Relaxed structures from a DFT study of Mn at the Σ7 (321)[-111] symmetric tilt grain boundary in fcc Ir

They can include metastable forms and reference structures, such as a clean host or a free molecule. Learned potentials proposed many of the starting structures, and made any amorphous part.

A bicrystal and its third vector (Ir143Mn, net moment 2.9 μB), relaxed in r2SCAN:
144
Lattice="8.8796 -4.1531 -0.0004 2.2199 8.3061 0.0003 -0.0005 0.0011 25.2249" pbc="T T T"
Ir 6.043 -2.514 0.536
Ir 3.823 1.639 0.535
Ir 1.603 5.792 0.536
Ir 3.997 -0.876 0.886
Ir 1.779 3.278 0.886
Ir 8.436 3.277 0.888
Ir 1.645 0.376 1.403
Ir 8.303 0.376 1.408
Ir 6.083 4.528 1.402
Ir 8.293 -2.228 1.956
Ir 6.071 1.927 1.96
Ir 3.853 6.08 1.958
Ir 6.107 -0.743 2.472
Ir 3.888 3.411 2.472
Ir 10.548 3.414 2.468
Ir 3.876 0.73 2.974
Ir 1.658 4.889 2.978
Ir 8.318 4.886 2.977
Ir 1.655 2.217 3.475
Ir 8.316 2.219 3.469
Ir 6.095 6.369 3.471
Ir 1.666 -0.441 3.999
Ir 8.332 -0.438 3.986
Ir 6.108 3.707 3.996
Ir 8.321 -3.115 4.505
Ir 6.104 1.034 4.507
Ir 3.888 5.188 4.504
Ir 6.11 -1.64 5.045
Ir 3.89 2.514 5.046
Ir 10.55 2.508 5.037
Ir 8.331 3.996 5.549
Ir 3.891 -0.162 5.552
Ir 1.667 3.99 5.551
Ir 1.649 1.331 6.044
Ir 8.318 1.329 6.037
Ir 6.086 5.477 6.032
Ir 8.33 -1.332 6.587
Ir 6.118 2.825 6.582
Ir 3.893 6.98 6.579
Ir 6.111 0.154 7.069
Ir 3.884 4.318 7.064
Ir 10.545 4.316 7.063
Ir 6.103 -2.518 7.581
Ir 3.88 1.636 7.574
Ir 1.657 5.792 7.571
Ir 3.895 -1.037 8.11
Ir 1.659 3.114 8.108
Ir 8.334 3.132 8.112
Ir 1.658 0.445 8.615
Ir 8.323 0.445 8.616
Ir 6.105 4.6 8.619
Mn 8.33 -2.216 9.145
Ir 6.113 1.94 9.146
Ir 3.894 6.09 9.138
Ir 6.125 -0.728 9.643
Ir 3.891 3.423 9.635
Ir 10.555 3.424 9.634
Ir 3.875 0.75 10.14
Ir 1.655 4.885 10.144
Ir 8.328 4.897 10.147
Ir 6.14 6.383 10.65
Ir 1.691 2.233 10.656
Ir 8.36 2.23 10.652
Ir 1.68 -0.369 11.2
Ir 8.348 -0.379 11.208
Ir 6.124 3.779 11.21
Ir 8.228 -3.268 11.722
Ir 5.983 0.869 11.737
Ir 3.769 5.028 11.724
Ir 6.176 -1.641 12.074
Ir 3.954 2.519 12.078
Ir 10.605 2.516 12.074
Ir 9.501 -1.632 13.146
Ir 7.279 2.513 13.143
Ir 5.054 6.67 13.141
Ir 2.662 0.877 13.492
Ir 9.326 0.884 13.503
Ir 7.102 5.031 13.495
Ir 5.016 -0.375 14.008
Ir 2.798 3.779 14.013
Ir 9.456 3.777 14.013
Ir 7.248 -1.924 14.57
Ir 5.028 2.229 14.568
Ir 2.808 6.383 14.569
Ir 0.551 0.744 15.081
Ir 7.212 0.742 15.081
Ir 4.993 4.897 15.081
Ir 2.784 -0.731 15.582
Ir 9.445 -0.732 15.586
Ir 7.222 3.424 15.583
Ir 5.004 -2.216 16.083
Ir 2.784 1.936 16.081
Ir 9.444 1.937 16.08
Ir 4.993 0.444 16.605
Ir 2.774 4.597 16.607
Ir 9.433 4.598 16.608
Ir 7.217 -1.036 17.114
Ir 4.999 3.117 17.113
Ir 2.779 7.27 17.114
Ir 0.55 1.639 17.653
Ir 7.21 1.639 17.653
Ir 4.991 5.791 17.653
Ir 2.773 0.16 18.158
Ir 9.433 0.162 18.159
Ir 7.213 4.313 18.159
Ir 5.005 -1.328 18.645
Ir 2.785 2.824 18.644
Ir 9.445 2.825 18.644
Ir 7.207 -2.823 19.189
Ir 4.987 1.329 19.188
Ir 2.768 5.483 19.189
Ir 0.559 -0.159 19.674
Ir 7.219 -0.159 19.675
Ir 4.998 3.994 19.675
Ir 9.442 -1.637 20.181
Ir 7.222 2.516 20.181
Ir 5.002 6.669 20.181
Ir 2.774 1.037 20.719
Ir 9.434 1.037 20.72
Ir 7.214 5.19 20.721
Ir 4.999 -0.442 21.227
Ir 2.779 3.71 21.226
Ir 9.439 3.71 21.228
Ir 7.208 -1.935 21.751
Ir 4.988 2.218 21.751
Ir 2.768 6.37 21.752
Ir 0.548 0.732 22.25
Ir 7.208 0.732 22.251
Ir 4.988 4.885 22.25
Ir 2.78 -0.741 22.752
Ir 9.44 -0.743 22.751
Ir 7.22 3.411 22.753
Ir 4.965 -2.227 23.266
Ir 2.746 1.927 23.265
Ir 9.405 1.926 23.266
Ir 4.974 0.376 23.824
Ir 2.753 4.529 23.824
Ir 9.414 4.53 23.823
Ir 7.329 -0.877 24.337
Ir 5.109 3.277 24.339
Ir 2.887 7.429 24.336
Ir 0.495 1.639 24.69
Ir 7.155 1.638 24.69
Ir 4.934 5.793 24.689

A bicrystal and its third vector (Ir47Mn, net moment 3 μB), relaxed in r2SCAN:
48
Lattice="4.4398 4.1531 -0.0005 -2.2199 4.1531 0.0013 -0.0069 0.0043 25.2134" pbc="T T T"
Ir 1.598 5.796 0.537
Ir 1.774 3.284 0.887
Ir -0.577 4.536 1.412
Ir -0.592 1.931 1.955
Ir 1.663 7.57 2.47
Ir 1.657 4.896 2.981
Ir 1.649 2.222 3.471
Ir -0.553 3.719 3.987
Ir -0.555 1.038 4.51
Ir 1.665 6.66 5.044
Ir 1.669 3.993 5.554
Ir -0.58 5.48 6.045
Ir -0.551 2.824 6.588
Ir 3.894 4.317 7.067
Ir 1.658 5.789 7.583
Ir 1.67 3.129 8.108
Ir -0.561 4.6 8.617
Mn -0.554 1.939 9.144
Ir 1.672 7.581 9.636
Ir 1.645 4.889 10.148
Ir 1.69 2.236 10.652
Ir -0.555 3.775 11.191
Ir 3.766 5.03 11.734
Ir 1.732 6.672 12.068
Ir 0.609 2.525 13.132
Ir 0.434 5.042 13.487
Ir 2.788 3.781 14.001
Ir 2.799 6.39 14.559
Ir 0.541 0.749 15.07
Ir 0.554 3.427 15.573
Ir 0.554 6.095 16.07
Ir 2.762 4.605 16.596
Ir -1.671 3.124 17.104
Ir 0.541 1.647 17.643
Ir 0.542 4.322 18.149
Ir 2.776 2.832 18.634
Ir 2.757 5.491 19.18
Ir -1.671 4.001 19.665
Ir 0.552 2.522 20.172
Ir 0.543 5.198 20.709
Ir 2.769 3.717 21.219
Ir 2.759 6.379 21.742
Ir 0.538 0.742 22.242
Ir 0.55 3.42 22.742
Ir 0.517 6.088 23.258
Ir 2.742 4.541 23.814
Ir -1.563 3.284 24.329
Ir 0.484 1.647 24.679
